Relaxed surfaces of AcZn2Pd2 (I4/mmm)

Miller indices refer to the conventional cell with roughly a = 4.2 Å, c = 11.7 Å. A slab's termination, or an adsorbate's site, needn't be the most stable one. Unless it was free, the lattice is the bulk crystal's, which may come from another functional.

A (103) slab (3 Ac, 6 Pd and 6 Zn atoms), relaxed in RPBE:
15
Lattice="4.3123 0 0 -2.1562 8.6819 0 0 0 22.9909" pbc="T T F"
Zn 2.153 1.646 8.131
Pd -0.002 7.664 8.23
Ac 2.154 5.35 8.812
Pd -0.003 2.814 9.074
Zn -0.003 0.153 9.198
Zn 0 7.366 10.777
Pd 0.001 4.726 11.122
Ac 2.156 2.256 11.495
Pd 2.155 8.468 11.869
Zn 2.156 5.829 12.214
Zn 0.003 4.359 13.793
Pd 0.003 1.698 13.917
Ac 0.002 7.844 14.179
Pd 2.158 5.531 14.761
Zn 2.159 2.866 14.86

A (103) slab with H added as an adsorbate (6 Ac, 1 H, 12 Pd and 12 Zn atoms), relaxed in RPBE with the first 16 atoms held:
31
Lattice="8.6247 0 0 -2.1562 8.6819 0 0 0 22.9909" pbc="T T F"
Zn 2.153 1.646 6.881
Zn 6.466 1.646 6.881
Pd -0.002 7.664 6.98
Pd 4.31 7.664 6.98
Ac 2.154 5.35 7.562
Ac 6.466 5.35 7.562
Pd -0.003 2.814 7.824
Pd 4.309 2.814 7.824
Zn -0.003 0.153 7.948
Zn 4.31 0.153 7.948
Zn 0 7.366 9.527
Zn 4.312 7.366 9.527
Pd 0.001 4.726 9.872
Pd 4.313 4.726 9.872
Ac 2.156 2.256 10.245
Ac 6.468 2.256 10.245
Pd 2.156 8.447 10.602
Pd 6.467 8.495 10.601
Zn 6.459 5.865 10.94
Zn 2.155 5.825 10.958
Zn -0.007 4.302 12.507
Zn 4.297 4.316 12.512
Pd -0.028 1.658 12.705
Pd 4.324 1.667 12.661
Ac 0.022 7.794 12.949
Ac 4.273 7.814 12.963
Pd 2.14 5.446 13.547
Pd 6.459 5.484 13.471
Zn 2.157 2.805 13.587
Zn 6.451 2.84 13.628
H 2.145 6.964 14.404

A (103) slab with H added as an adsorbate (6 Ac, 1 H, 12 Pd and 12 Zn atoms), relaxed in RPBE with the first 16 atoms held:
31
Lattice="8.6247 0 0 -2.1562 8.6819 0 0 0 22.9909" pbc="T T F"
Zn 2.153 1.646 6.881
Zn 6.466 1.646 6.881
Pd -0.002 7.664 6.98
Pd 4.31 7.664 6.98
Ac 2.154 5.35 7.562
Ac 6.466 5.35 7.562
Pd -0.003 2.814 7.824
Pd 4.309 2.814 7.824
Zn -0.003 0.153 7.948
Zn 4.31 0.153 7.948
Zn 0 7.366 9.527
Zn 4.312 7.366 9.527
Pd 0.001 4.726 9.872
Pd 4.313 4.726 9.872
Ac 2.156 2.256 10.245
Ac 6.468 2.256 10.245
Pd 2.155 8.453 10.609
Pd 6.466 8.511 10.616
Zn 6.468 5.856 10.936
Zn 2.151 5.823 10.978
Zn 0.022 4.209 12.49
Zn 4.297 4.323 12.526
Pd 4.309 1.663 12.653
Pd 0.005 1.598 12.97
Ac -0.055 7.802 12.952
Ac 4.368 7.797 12.97
Pd 6.5 5.406 13.462
Pd 2.134 5.463 13.524
Zn 2.191 2.826 13.641
Zn 6.432 2.793 13.655
H 0.004 0.273 14.147

A (103) slab with CO added as an adsorbate (6 Ac, 1 C, 1 O, 12 Pd and 12 Zn atoms), relaxed in RPBE with the first 16 atoms held:
32
Lattice="8.6247 0 0 -2.1562 8.6819 0 0 0 22.9909" pbc="T T F"
Zn 2.153 1.646 6.881
Zn 6.466 1.646 6.881
Pd -0.002 7.664 6.98
Pd 4.31 7.664 6.98
Ac 2.154 5.35 7.562
Ac 6.466 5.35 7.562
Pd -0.003 2.814 7.824
Pd 4.309 2.814 7.824
Zn -0.003 0.153 7.948
Zn 4.31 0.153 7.948
Zn 0 7.366 9.527
Zn 4.312 7.366 9.527
Pd 0.001 4.726 9.872
Pd 4.313 4.726 9.872
Ac 2.156 2.256 10.245
Ac 6.468 2.256 10.245
Pd 2.155 8.437 10.617
Pd 6.468 8.479 10.601
Zn 6.463 5.841 10.943
Zn 2.156 5.8 11.073
Zn 0.011 4.344 12.516
Zn 4.287 4.347 12.52
Pd -0.01 1.684 12.674
Pd 4.308 1.681 12.66
Ac -0.016 7.811 12.906
Ac 4.318 7.83 12.91
Pd 6.46 5.497 13.483
Zn 2.153 2.806 13.623
Zn 6.456 2.845 13.602
Pd 2.15 5.491 13.724
C 2.132 5.838 15.625
O 2.136 6.077 16.763
